Relaxed structures from a DFT study of the etch step (*O)SiF3 + HF(g) + HF(g) → *OH + HF(g) + SiF4(g) (HF breaking the last Si-O back bond, with a second HF as the proton's relay; once the site has reacted with 2 HF) on α-cristobalite SiO2(101) with 4.9 F per nm²

They can include metastable forms, forms that only their symmetry keeps from distorting, and reference structures, such as a clean host or a free molecule. Many lattices were held, and may come from another functional. Learned potentials proposed many of the starting structures, and made any amorphous part.

A slab (12 F, 12 H, 56 O and 32 Si atoms), relaxed in r2SCAN+rVV10 with the first 40 atoms held:
112
Lattice="12.8567 0 0 -2.0524 12.6918 0 0 0 25" pbc="T T F"
H 7.08 2.814 6
H 3.353 5.987 6
H -0.375 9.16 6
H 8.755 12.333 6
H 1.73 0.184 6.474
H 10.859 3.357 6.474
H 7.132 6.53 6.474
H 3.405 9.703 6.474
O 5.86 1.102 7.332
O 2.133 4.275 7.332
O 11.262 7.448 7.332
O 7.535 10.621 7.332
Si 6.589 2.542 7.355
Si 2.862 5.715 7.355
Si -0.866 8.888 7.355
Si 8.264 12.061 7.355
Si 2.254 0.295 7.843
O 9.267 0.518 7.774
Si 11.383 3.467 7.843
O 5.539 3.691 7.774
Si 7.656 6.64 7.843
O 1.812 6.864 7.774
Si 3.929 9.813 7.843
O 10.941 10.037 7.774
O 0 2.816 7.898
O 9.129 5.989 7.898
O 5.402 9.162 7.898
O 1.675 12.335 7.898
Si 5.232 0.017 8.345
O 2.383 1.84 8.29
Si 1.505 3.19 8.345
O 11.512 5.013 8.29
Si 10.634 6.363 8.345
O 7.785 8.186 8.29
Si 6.907 9.536 8.345
O 4.058 11.358 8.29
O 7.806 2.577 8.414
O 4.078 5.75 8.414
O 0.351 8.923 8.414
O 9.481 12.096 8.414
Si 5.377 4.891 8.847
Si 1.651 8.065 8.845
Si 10.78 11.238 8.845
Si 9.099 1.712 8.855
O 10.406 2.669 8.871
O 6.682 5.846 8.866
O 2.954 9.022 8.868
O -0.774 12.196 8.868
O 5.239 0.664 9.822
O 1.563 3.851 9.819
O 10.673 6.992 9.834
O 6.906 10.212 9.818
O 8.896 1.102 10.348
O 5.186 4.301 10.337
O 1.47 7.467 10.333
O 10.597 10.633 10.328
O 5.929 8.247 11.22
Si 4.822 0.335 11.344
O 0.57 1.995 11.327
Si 1.142 3.501 11.335
O 9.583 5.151 11.324
Si 10.229 6.628 11.343
Si 6.491 9.764 11.307
O 2.145 11.541 11.374
O 11.194 0.663 11.572
O 7.379 3.765 11.718
O 3.657 6.953 11.749
O -0.065 10.115 11.739
Si 9.686 1.201 11.756
Si 5.888 4.372 11.795
O 0.022 4.544 11.839
Si 2.161 7.562 11.793
Si -1.564 10.712 11.788
O 3.736 1.391 11.885
O 9.132 7.691 11.858
O 5.309 10.743 11.864
H 4.802 12.525 12.089
Si 12.639 0.926 12.231
Si 5.161 7.257 12.233
O 6.154 0.49 12.274
O 9.721 2.722 12.284
O 2.412 3.619 12.319
Si 8.855 4.076 12.281
O 5.99 5.891 12.327
O 11.506 6.713 12.326
O 2.277 9.093 12.292
O 7.777 9.877 12.277
Si 1.41 10.447 12.299
O -1.45 12.242 12.292
Si 3.621 2.691 12.837
O 4.993 3.517 12.819
Si -0.097 5.829 12.814
O 1.255 6.702 12.809
Si 9.024 8.995 12.804
O 10.392 9.835 12.79
H 5.093 10.58 12.794
O 8.967 0.258 12.864
H 6.661 1.5 13.369
F 5.132 7.965 13.644
F 12.475 1.515 13.682
F 8.796 4.667 13.735
F 1.319 11.001 13.767
F 7.008 2.007 14.113
F 3.329 2.233 14.306
F -0.349 5.348 14.284
F 8.735 8.558 14.281
F 8.775 11.801 14.274
Si 7.277 12.28 14.282
F 6.362 11.026 14.501
H 6.493 0.788 15.207
F 4.203 12.587 15.366
F 9.158 0.589 15.463

A slab (12 F, 12 H, 56 O and 32 Si atoms), relaxed in r2SCAN+rVV10 with the first 40 atoms held:
112
Lattice="12.8567 0 0 -2.0524 12.6918 0 0 0 25" pbc="T T F"
H 7.08 2.814 6
H 3.353 5.987 6
H -0.375 9.16 6
H 8.755 12.333 6
H 1.73 0.184 6.474
H 10.859 3.357 6.474
H 7.132 6.53 6.474
H 3.405 9.703 6.474
O 5.86 1.102 7.332
O 2.133 4.275 7.332
O 11.262 7.448 7.332
O 7.535 10.621 7.332
Si 6.589 2.542 7.355
Si 2.862 5.715 7.355
Si -0.866 8.888 7.355
Si 8.264 12.061 7.355
Si 2.254 0.295 7.843
O 9.267 0.518 7.774
Si 11.383 3.467 7.843
O 5.539 3.691 7.774
Si 7.656 6.64 7.843
O 1.812 6.864 7.774
Si 3.929 9.813 7.843
O 10.941 10.037 7.774
O 0 2.816 7.898
O 9.129 5.989 7.898
O 5.402 9.162 7.898
O 1.675 12.335 7.898
Si 5.232 0.017 8.345
O 2.383 1.84 8.29
Si 1.505 3.19 8.345
O 11.512 5.013 8.29
Si 10.634 6.363 8.345
O 7.785 8.186 8.29
Si 6.907 9.536 8.345
O 4.058 11.358 8.29
O 7.806 2.577 8.414
O 4.078 5.75 8.414
O 0.351 8.923 8.414
O 9.481 12.096 8.414
Si 9.101 1.719 8.846
Si 1.65 8.064 8.845
Si 10.78 11.235 8.85
O 10.411 2.667 8.871
Si 5.378 4.89 8.85
O 6.682 5.846 8.863
O 2.955 9.02 8.867
O -0.774 12.192 8.867
O 5.239 0.684 9.813
O 1.558 3.815 9.835
O 10.698 7.017 9.822
O 6.867 10.193 9.833
O 8.902 1.13 10.349
O 5.204 4.293 10.339
O 1.47 7.454 10.328
O 10.587 10.632 10.334
O 9.661 5.106 11.227
O 6.04 8.115 11.181
O 2.173 11.42 11.214
Si 4.893 0.199 11.314
O 0.531 1.906 11.285
Si 1.168 3.388 11.343
Si 10.304 6.582 11.326
Si 6.571 9.638 11.316
O 11.141 0.611 11.654
O 7.433 3.775 11.682
O 3.699 6.949 11.683
O -0.059 10.097 11.698
Si 9.684 1.25 11.752
Si 5.917 4.314 11.797
Si 2.189 7.515 11.777
Si -1.561 10.68 11.791
O 0.08 4.424 11.923
O 9.207 7.591 11.925
O 3.845 1.206 11.991
H 4.623 11.887 12.038
O 5.396 10.502 12.071
O 6.278 0.101 12.162
Si 8.903 4.109 12.246
Si 5.196 7.199 12.212
O 7.88 9.778 12.225
Si 1.429 10.405 12.224
Si 12.617 0.882 12.265
O 9.77 2.751 12.301
O 2.47 3.428 12.29
O 11.602 6.637 12.279
O 2.261 9.035 12.313
O -1.48 12.197 12.333
O 5.966 5.812 12.391
H 7.741 0.524 12.683
O 5.058 3.392 12.787
Si -0.028 5.754 12.829
O 1.34 6.6 12.791
Si 9.092 8.917 12.837
O 10.455 9.762 12.805
O 8.734 0.401 12.856
Si 3.697 2.556 12.86
H 5.434 10.357 13.034
F 5.153 7.956 13.598
F 12.527 1.542 13.686
F 8.881 4.803 13.652
F 1.385 11.063 13.652
F 8.494 12.078 13.985
F 7.383 2.584 14.309
F -0.305 5.356 14.318
F 8.781 8.513 14.315
F 3.405 2.179 14.351
Si 6.984 12.353 14.522
F 6.597 10.799 14.611
H 7.253 1.733 14.69
F 7.444 0.094 14.767
F 9.514 0.501 15.776

A slab (12 F, 12 H, 56 O and 32 Si atoms), relaxed in r2SCAN+rVV10 with the first 40 atoms held:
112
Lattice="12.8567 0 0 -2.0524 12.6918 0 0 0 25" pbc="T T F"
H 7.08 2.814 6
H 3.353 5.987 6
H -0.375 9.16 6
H 8.755 12.333 6
H 1.73 0.184 6.474
H 10.859 3.357 6.474
H 7.132 6.53 6.474
H 3.405 9.703 6.474
O 5.86 1.102 7.332
O 2.133 4.275 7.332
O 11.262 7.448 7.332
O 7.535 10.621 7.332
Si 6.589 2.542 7.355
Si 2.862 5.715 7.355
Si -0.866 8.888 7.355
Si 8.264 12.061 7.355
Si 2.254 0.295 7.843
O 9.267 0.518 7.774
Si 11.383 3.467 7.843
O 5.539 3.691 7.774
Si 7.656 6.64 7.843
O 1.812 6.864 7.774
Si 3.929 9.813 7.843
O 10.941 10.037 7.774
O 0 2.816 7.898
O 9.129 5.989 7.898
O 5.402 9.162 7.898
O 1.675 12.335 7.898
Si 5.232 0.017 8.345
O 2.383 1.84 8.29
Si 1.505 3.19 8.345
O 11.512 5.013 8.29
Si 10.634 6.363 8.345
O 7.785 8.186 8.29
Si 6.907 9.536 8.345
O 4.058 11.358 8.29
O 7.806 2.577 8.414
O 4.078 5.75 8.414
O 0.351 8.923 8.414
O 9.481 12.096 8.414
Si 5.378 4.89 8.848
Si 1.65 8.065 8.843
Si 10.779 11.238 8.845
Si 9.102 1.715 8.854
O 10.408 2.672 8.867
O 6.682 5.846 8.866
O 2.956 9.019 8.868
O -0.775 12.194 8.869
O 5.239 0.674 9.816
O 1.549 3.811 9.837
O 10.679 7.013 9.827
O 6.902 10.193 9.828
O 8.906 1.114 10.341
O 5.19 4.298 10.339
O 1.46 7.458 10.325
O 10.579 10.634 10.329
O 5.908 8.22 11.206
O 2 11.53 11.221
Si 4.761 0.296 11.313
O 0.368 2.02 11.327
Si 1.067 3.475 11.34
O 9.498 5.21 11.27
Si 10.199 6.66 11.326
Si 6.463 9.742 11.31
O 11.059 0.565 11.778
Si 9.589 1.233 11.807
O 3.678 1.368 11.84
O 7.349 3.754 11.786
Si 5.852 4.354 11.816
O -0.004 4.585 11.811
O 3.626 6.956 11.777
Si 2.134 7.576 11.791
O 9.12 7.743 11.837
O -0.134 10.084 11.796
Si -1.609 10.734 11.799
O 5.282 10.7 11.89
H 4.642 12.342 12.027
O 9.751 2.793 12.219
Si 5.138 7.251 12.24
Si 1.368 10.46 12.241
O 6.032 0.314 12.307
Si 12.545 0.92 12.286
Si 8.845 4.117 12.257
O 11.452 6.713 12.342
O 2.25 9.115 12.259
O 7.706 9.862 12.331
O -1.479 12.271 12.276
O 2.318 3.532 12.357
O 5.948 5.875 12.353
Si 3.575 2.636 12.827
O 4.929 3.497 12.813
Si -0.129 5.848 12.805
O 1.209 6.741 12.812
Si 8.985 9.015 12.814
O 10.318 9.906 12.819
O 8.719 0.446 12.922
H 5.274 10.702 12.859
H 7.875 0.875 13.147
F 5.136 7.971 13.647
F 8.853 4.72 13.712
F 1.368 11.077 13.691
F 12.496 1.496 13.752
F 3.325 2.152 14.298
F -0.367 5.343 14.272
F 8.721 8.551 14.293
F 7.311 2.284 14.457
F 8.577 11.704 14.528
F 6.078 11.015 14.699
H 7.882 1.971 15.12
Si 7.288 11.721 15.404
F 8.941 0.504 15.781
F 7.575 10.967 16.737

A slab (12 F, 12 H, 56 O and 32 Si atoms), relaxed in r2SCAN+rVV10 with the first 40 atoms held:
112
Lattice="12.8567 0 0 -2.0524 12.6918 0 0 0 25" pbc="T T F"
H 7.08 2.814 6
H 3.353 5.987 6
H -0.375 9.16 6
H 8.755 12.333 6
H 1.73 0.184 6.474
H 10.859 3.357 6.474
H 7.132 6.53 6.474
H 3.405 9.703 6.474
O 5.86 1.102 7.332
O 2.133 4.275 7.332
O 11.262 7.448 7.332
O 7.535 10.621 7.332
Si 6.589 2.542 7.355
Si 2.862 5.715 7.355
Si -0.866 8.888 7.355
Si 8.264 12.061 7.355
Si 2.254 0.295 7.843
O 9.267 0.518 7.774
Si 11.383 3.467 7.843
O 5.539 3.691 7.774
Si 7.656 6.64 7.843
O 1.812 6.864 7.774
Si 3.929 9.813 7.843
O 10.941 10.037 7.774
O 0 2.816 7.898
O 9.129 5.989 7.898
O 5.402 9.162 7.898
O 1.675 12.335 7.898
Si 5.232 0.017 8.345
O 2.383 1.84 8.29
Si 1.505 3.19 8.345
O 11.512 5.013 8.29
Si 10.634 6.363 8.345
O 7.785 8.186 8.29
Si 6.907 9.536 8.345
O 4.058 11.358 8.29
O 7.806 2.577 8.414
O 4.078 5.75 8.414
O 0.351 8.923 8.414
O 9.481 12.096 8.414
Si 5.376 4.89 8.849
Si 1.651 8.065 8.847
Si 10.778 11.238 8.843
Si 9.098 1.712 8.854
O 10.406 2.668 8.87
O 6.681 5.846 8.867
O 2.953 9.023 8.868
O -0.773 12.194 8.868
O 5.231 0.659 9.825
O 1.569 3.866 9.811
O 10.681 7.012 9.825
O 6.93 10.191 9.823
O 8.892 1.107 10.349
O 5.192 4.285 10.337
O 1.473 7.46 10.332
O 10.572 10.644 10.327
Si 4.789 0.367 11.345
O 0.547 2.035 11.312
Si 1.123 3.539 11.323
O 9.485 5.244 11.302
Si 10.191 6.696 11.329
O 5.856 8.337 11.325
Si 6.457 9.841 11.324
O 2.099 11.584 11.427
O 11.184 0.68 11.587
Si 9.688 1.257 11.748
O -0.096 10.12 11.708
O 7.359 3.756 11.782
Si 5.875 4.389 11.803
O -0.002 4.59 11.801
O 3.628 6.965 11.802
Si 2.134 7.579 11.806
O 9.121 7.801 11.806
Si -1.582 10.745 11.781
O 5.306 10.891 11.767
O 3.718 1.446 11.868
H 4.81 12.635 12.004
Si 12.639 0.956 12.222
O 9.763 2.803 12.201
O 6.131 0.545 12.268
O 2.384 3.661 12.323
Si 8.85 4.124 12.263
O 5.991 5.922 12.284
O 11.448 6.73 12.34
Si 5.131 7.277 12.293
O 2.236 9.117 12.281
O 7.736 9.961 12.313
Si 1.361 10.462 12.316
O -1.436 12.282 12.26
H 4.819 10.672 12.594
Si 3.596 2.735 12.836
O 4.97 3.562 12.847
Si -0.14 5.853 12.803
O 1.201 6.739 12.815
Si 8.992 9.07 12.798
O 10.358 9.917 12.81
O 8.95 0.398 12.913
F 12.499 1.553 13.673
F 8.834 4.667 13.739
H 6.198 0.55 13.768
F 5.108 7.869 13.751
F 1.165 11 13.78
F 3.877 10.646 13.982
F 3.302 2.25 14.296
F -0.388 5.334 14.261
F 8.721 8.575 14.26
F 8.821 11.979 14.279
Si 7.331 12.476 14.338
H 4.015 11.463 14.462
F 6.294 0.315 14.712
F 6.436 11.247 14.696
F 9.272 0.866 15.457

A slab (12 F, 12 H, 56 O and 32 Si atoms), relaxed in r2SCAN+rVV10 with the first 40 atoms held:
112
Lattice="12.8567 0 0 -2.0524 12.6918 0 0 0 25" pbc="T T F"
H 7.08 2.814 6
H 3.353 5.987 6
H -0.375 9.16 6
H 8.755 12.333 6
H 1.73 0.184 6.474
H 10.859 3.357 6.474
H 7.132 6.53 6.474
H 3.405 9.703 6.474
O 5.86 1.102 7.332
O 2.133 4.275 7.332
O 11.262 7.448 7.332
O 7.535 10.621 7.332
Si 6.589 2.542 7.355
Si 2.862 5.715 7.355
Si -0.866 8.888 7.355
Si 8.264 12.061 7.355
Si 2.254 0.295 7.843
O 9.267 0.518 7.774
Si 11.383 3.467 7.843
O 5.539 3.691 7.774
Si 7.656 6.64 7.843
O 1.812 6.864 7.774
Si 3.929 9.813 7.843
O 10.941 10.037 7.774
O 0 2.816 7.898
O 9.129 5.989 7.898
O 5.402 9.162 7.898
O 1.675 12.335 7.898
Si 5.232 0.017 8.345
O 2.383 1.84 8.29
Si 1.505 3.19 8.345
O 11.512 5.013 8.29
Si 10.634 6.363 8.345
O 7.785 8.186 8.29
Si 6.907 9.536 8.345
O 4.058 11.358 8.29
O 7.806 2.577 8.414
O 4.078 5.75 8.414
O 0.351 8.923 8.414
O 9.481 12.096 8.414
Si 9.098 1.713 8.85
Si 5.378 4.891 8.847
Si 1.651 8.066 8.842
Si 10.78 11.239 8.845
O 10.407 2.668 8.87
O 6.684 5.843 8.867
O 2.953 9.021 8.868
O -0.774 12.197 8.868
O 5.24 0.658 9.825
O 1.552 3.852 9.82
O 10.663 7.007 9.829
O 6.953 10.177 9.823
O 8.877 1.112 10.339
O 5.182 4.294 10.337
O 1.453 7.469 10.329
O 10.607 10.645 10.336
O 5.796 8.324 11.249
Si 4.713 0.389 11.322
Si 1.047 3.588 11.326
O 9.399 5.312 11.347
Si 10.127 6.754 11.331
Si 6.348 9.852 11.291
O 1.905 11.644 11.325
O 0.39 2.118 11.355
O 11.096 0.655 11.685
O -0.037 4.704 11.749
O 9.082 7.907 11.75
O 5.09 10.76 11.664
Si 9.609 1.279 11.766
O 3.627 1.51 11.755
O 7.31 3.767 11.838
Si 5.829 4.407 11.817
O 3.577 6.97 11.839
Si 2.1 7.614 11.804
Si -1.654 10.796 11.83
O -0.186 10.12 11.932
H 5.065 11.688 11.946
O 9.724 2.835 12.182
O 2.227 9.169 12.231
O -1.465 12.347 12.249
O 6.002 0.41 12.287
Si 12.556 0.993 12.266
Si 8.806 4.153 12.29
O 5.94 5.94 12.298
Si 5.094 7.306 12.274
Si 1.336 10.494 12.279
O 2.286 3.683 12.36
O 11.37 6.796 12.363
O 7.573 9.983 12.352
Si 3.522 2.745 12.789
O 4.889 3.581 12.835
Si -0.198 5.93 12.791
O 1.128 6.841 12.831
Si 8.873 9.134 12.786
O 10.194 10.054 12.835
O 8.795 0.456 12.898
H 6.024 0.8 13.184
F 12.442 1.53 13.743
F 5.101 7.935 13.717
F 8.818 4.662 13.778
F 1.394 11.051 13.783
F 3.256 2.167 14.229
F -0.426 5.363 14.236
F 8.643 8.56 14.229
Si 6.97 12.571 14.38
F 8.36 11.847 14.482
F 5.828 11.552 14.702
F 6.125 1.271 14.753
H 2.146 11.755 15.12
H 5.583 0.659 15.245
F 9.013 1.029 15.437
F 2.595 12.222 15.801

A slab (12 F, 12 H, 56 O and 32 Si atoms), relaxed in r2SCAN+rVV10 with the first 40 atoms held:
112
Lattice="12.8567 0 0 -2.0524 12.6918 0 0 0 25" pbc="T T F"
H 7.08 2.814 6
H 3.353 5.987 6
H -0.375 9.16 6
H 8.755 12.333 6
H 1.73 0.184 6.474
H 10.859 3.357 6.474
H 7.132 6.53 6.474
H 3.405 9.703 6.474
O 5.86 1.102 7.332
O 2.133 4.275 7.332
O 11.262 7.448 7.332
O 7.535 10.621 7.332
Si 6.589 2.542 7.355
Si 2.862 5.715 7.355
Si -0.866 8.888 7.355
Si 8.264 12.061 7.355
Si 2.254 0.295 7.843
O 9.267 0.518 7.774
Si 11.383 3.467 7.843
O 5.539 3.691 7.774
Si 7.656 6.64 7.843
O 1.812 6.864 7.774
Si 3.929 9.813 7.843
O 10.941 10.037 7.774
O 0 2.816 7.898
O 9.129 5.989 7.898
O 5.402 9.162 7.898
O 1.675 12.335 7.898
Si 5.232 0.017 8.345
O 2.383 1.84 8.29
Si 1.505 3.19 8.345
O 11.512 5.013 8.29
Si 10.634 6.363 8.345
O 7.785 8.186 8.29
Si 6.907 9.536 8.345
O 4.058 11.358 8.29
O 7.806 2.577 8.414
O 4.078 5.75 8.414
O 0.351 8.923 8.414
O 9.481 12.096 8.414
Si 1.649 8.065 8.843
Si 10.779 11.236 8.846
Si 9.099 1.714 8.858
O 10.41 2.664 8.868
Si 5.378 4.891 8.852
O 6.681 5.847 8.865
O 2.955 9.02 8.869
O -0.774 12.193 8.869
O 5.243 0.663 9.826
O 1.552 3.831 9.828
O 10.699 7.034 9.814
O 6.906 10.187 9.83
O 5.191 4.304 10.345
O 1.451 7.463 10.327
O 10.577 10.628 10.326
O 8.892 1.125 10.358
O 9.574 5.158 11.185
O 5.886 8.193 11.187
O 1.968 11.515 11.211
Si 4.72 0.276 11.299
Si 1.127 3.498 11.347
Si 10.213 6.635 11.302
Si 6.45 9.708 11.296
O 0.523 2.004 11.371
O 11.142 0.655 11.65
O 7.395 3.814 11.731
Si 9.648 1.254 11.783
Si 5.884 4.351 11.814
O 0.027 4.564 11.843
O 3.607 6.942 11.772
Si 2.122 7.572 11.794
O 9.107 7.694 11.812
O -0.151 10.05 11.807
Si -1.63 10.702 11.805
O 5.257 10.687 11.834
O 3.668 1.349 11.866
H 4.686 12.381 12.037
Si 8.883 4.145 12.245
Si 5.117 7.237 12.238
Si 1.345 10.442 12.243
O 6.005 0.282 12.306
Si 12.605 0.921 12.271
O 9.742 2.784 12.273
O 2.415 3.61 12.315
O 11.456 6.697 12.328
O 2.252 9.115 12.259
O 7.683 9.813 12.329
O -1.481 12.235 12.29
O 5.916 5.862 12.387
Si 3.606 2.653 12.822
O 5.01 3.424 12.797
Si -0.131 5.841 12.82
O 1.198 6.749 12.821
Si 8.965 8.956 12.809
O 10.291 9.861 12.802
H 5.033 10.505 12.759
O 8.861 0.366 12.893
F 8.953 4.9 13.62
F 5.103 8.006 13.62
F 12.475 1.476 13.738
F 1.366 11.086 13.68
H 6.096 0.576 13.776
F 3.313 2.192 14.289
F -0.375 5.351 14.288
F 8.716 8.463 14.275
F 8.552 11.748 14.321
Si 7.104 12.359 14.309
F 7.544 2.926 14.45
F 6.068 11.191 14.501
F 6.254 0.775 14.714
H 7.033 2.16 14.665
F 9.051 0.654 15.507

A slab (12 F, 12 H, 56 O and 32 Si atoms), relaxed in r2SCAN+rVV10 with the first 40 atoms held:
112
Lattice="12.8567 0 0 -2.0524 12.6918 0 0 0 25" pbc="T T F"
H 7.08 2.814 6
H 3.353 5.987 6
H -0.375 9.16 6
H 8.755 12.333 6
H 1.73 0.184 6.474
H 10.859 3.357 6.474
H 7.132 6.53 6.474
H 3.405 9.703 6.474
O 5.86 1.102 7.332
O 2.133 4.275 7.332
O 11.262 7.448 7.332
O 7.535 10.621 7.332
Si 6.589 2.542 7.355
Si 2.862 5.715 7.355
Si -0.866 8.888 7.355
Si 8.264 12.061 7.355
Si 2.254 0.295 7.843
O 9.267 0.518 7.774
Si 11.383 3.467 7.843
O 5.539 3.691 7.774
Si 7.656 6.64 7.843
O 1.812 6.864 7.774
Si 3.929 9.813 7.843
O 10.941 10.037 7.774
O 0 2.816 7.898
O 9.129 5.989 7.898
O 5.402 9.162 7.898
O 1.675 12.335 7.898
Si 5.232 0.017 8.345
O 2.383 1.84 8.29
Si 1.505 3.19 8.345
O 11.512 5.013 8.29
Si 10.634 6.363 8.345
O 7.785 8.186 8.29
Si 6.907 9.536 8.345
O 4.058 11.358 8.29
O 7.806 2.577 8.414
O 4.078 5.75 8.414
O 0.351 8.923 8.414
O 9.481 12.096 8.414
Si 5.378 4.892 8.845
Si 1.65 8.066 8.844
Si 10.78 11.238 8.846
Si 9.101 1.715 8.853
O 10.408 2.67 8.868
O 6.683 5.845 8.867
O 2.956 9.019 8.867
O -0.775 12.196 8.867
O 5.236 0.672 9.816
O 1.556 3.831 9.831
O 10.68 7.003 9.828
O 6.918 10.18 9.831
O 8.898 1.124 10.347
O 5.181 4.295 10.333
O 1.452 7.474 10.332
O 10.589 10.639 10.332
Si 4.679 0.361 11.297
O 0.287 2.112 11.309
Si 1.009 3.554 11.322
O 9.381 5.316 11.324
Si 10.14 6.741 11.324
O 5.804 8.302 11.252
Si 6.39 9.817 11.312
O 1.914 11.6 11.265
O 3.563 1.457 11.731
O -0.04 4.701 11.743
O 9.105 7.903 11.737
O 5.221 10.859 11.73
O 11.035 0.619 11.824
Si 9.572 1.3 11.807
O 7.301 3.762 11.846
Si 5.816 4.388 11.819
O 3.569 6.971 11.84
Si 2.092 7.623 11.81
Si -1.649 10.794 11.819
O -0.188 10.112 11.896
H 6.732 0.172 12.037
O 9.737 2.865 12.183
O 2.225 9.172 12.245
O -1.475 12.351 12.219
Si 12.533 0.987 12.282
Si 8.797 4.168 12.287
O 5.918 5.917 12.321
Si 5.086 7.289 12.275
Si 1.326 10.505 12.287
O 5.882 0.511 12.356
O 2.224 3.591 12.395
O 11.366 6.774 12.373
O 7.595 9.927 12.385
H 5.037 10.907 12.68
Si 3.505 2.691 12.759
O 4.848 3.559 12.805
Si -0.194 5.918 12.796
O 1.126 6.836 12.832
Si 8.914 9.102 12.801
O 10.206 10.06 12.843
O 8.637 0.563 12.887
F 5.098 7.955 13.705
F 1.374 11.11 13.741
F 12.543 1.545 13.754
F 8.812 4.696 13.768
F 3.308 2.116 14.23
F -0.414 5.341 14.237
F 8.716 8.51 14.24
Si 8.092 0.523 14.411
F 5.232 11.863 14.473
F 7.215 1.804 14.616
F 9.319 0.5 15.373
H 4.162 1.347 15.55
F 4.492 0.938 16.323
H 6.081 0.611 16.667
F 6.984 0.383 16.801

A slab (7 F, 11 H, 56 O and 31 Si atoms), relaxed in r2SCAN+rVV10 with the first 40 atoms held:
105
Lattice="12.8567 0 0 -2.0524 12.6918 0 0 0 25" pbc="T T F"
H 7.08 2.814 6
H 3.353 5.987 6
H -0.375 9.16 6
H 8.755 12.333 6
H 1.73 0.184 6.474
H 10.859 3.357 6.474
H 7.132 6.53 6.474
H 3.405 9.703 6.474
O 5.86 1.102 7.332
O 2.133 4.275 7.332
O 11.262 7.448 7.332
O 7.535 10.621 7.332
Si 6.589 2.542 7.355
Si 2.862 5.715 7.355
Si -0.866 8.888 7.355
Si 8.264 12.061 7.355
Si 2.254 0.295 7.843
O 9.267 0.518 7.774
Si 11.383 3.467 7.843
O 5.539 3.691 7.774
Si 7.656 6.64 7.843
O 1.812 6.864 7.774
Si 3.929 9.813 7.843
O 10.941 10.037 7.774
O 0 2.816 7.898
O 9.129 5.989 7.898
O 5.402 9.162 7.898
O 1.675 12.335 7.898
Si 5.232 0.017 8.345
O 2.383 1.84 8.29
Si 1.505 3.19 8.345
O 11.512 5.013 8.29
Si 10.634 6.363 8.345
O 7.785 8.186 8.29
Si 6.907 9.536 8.345
O 4.058 11.358 8.29
O 7.806 2.577 8.414
O 4.078 5.75 8.414
O 0.351 8.923 8.414
O 9.481 12.096 8.414
Si 9.106 1.721 8.844
Si 5.378 4.893 8.844
Si 1.65 8.065 8.843
Si 10.778 11.238 8.846
O 10.409 2.676 8.865
O 6.681 5.847 8.867
O 2.954 9.019 8.867
O -0.774 12.192 8.867
O 5.258 0.644 9.837
O 1.526 3.813 9.837
O 10.684 7.001 9.829
O 6.94 10.142 9.843
O 8.916 1.139 10.334
O 5.176 4.298 10.33
O 1.442 7.464 10.324
O 10.563 10.646 10.331
Si 4.621 0.393 11.301
O 0.16 2.153 11.333
Si 0.938 3.572 11.319
O 9.269 5.357 11.271
Si 10.08 6.755 11.302
O 5.553 8.492 11.32
Si 6.353 9.898 11.332
O 1.782 11.668 11.251
O 3.614 1.609 11.643
O -0.085 4.761 11.693
O 9.066 7.944 11.681
Si 9.491 1.358 11.83
Si 5.753 4.475 11.83
Si 2.02 7.655 11.822
Si -1.709 10.823 11.828
O 5.363 11.097 11.776
O 7.221 3.804 11.95
O 3.478 6.974 11.944
O -0.254 10.134 11.93
O 10.928 0.643 11.984
O 9.67 2.929 12.168
O 5.897 6.035 12.222
O 2.177 9.222 12.186
H 5.879 11.844 12.163
O -1.556 12.385 12.211
Si 12.456 1.021 12.334
Si 8.738 4.232 12.289
Si 4.993 7.363 12.322
Si 1.262 10.542 12.28
O 2.134 3.611 12.402
O 11.255 6.751 12.406
O 7.556 9.911 12.409
O 5.735 0.366 12.484
H 4.1 12.178 12.523
Si 3.453 2.759 12.765
O 4.748 3.713 12.831
Si -0.266 5.937 12.786
O 1.004 6.923 12.833
Si 8.883 9.098 12.793
O 8.465 0.634 12.862
H 7.551 0.972 12.883
O 10.152 10.084 12.852
F 1.356 11.115 13.743
F 12.553 1.572 13.804
F 8.824 4.797 13.755
F 5.066 7.915 13.794
F 3.265 2.111 14.18
F -0.439 5.314 14.215
F 8.712 8.452 14.211
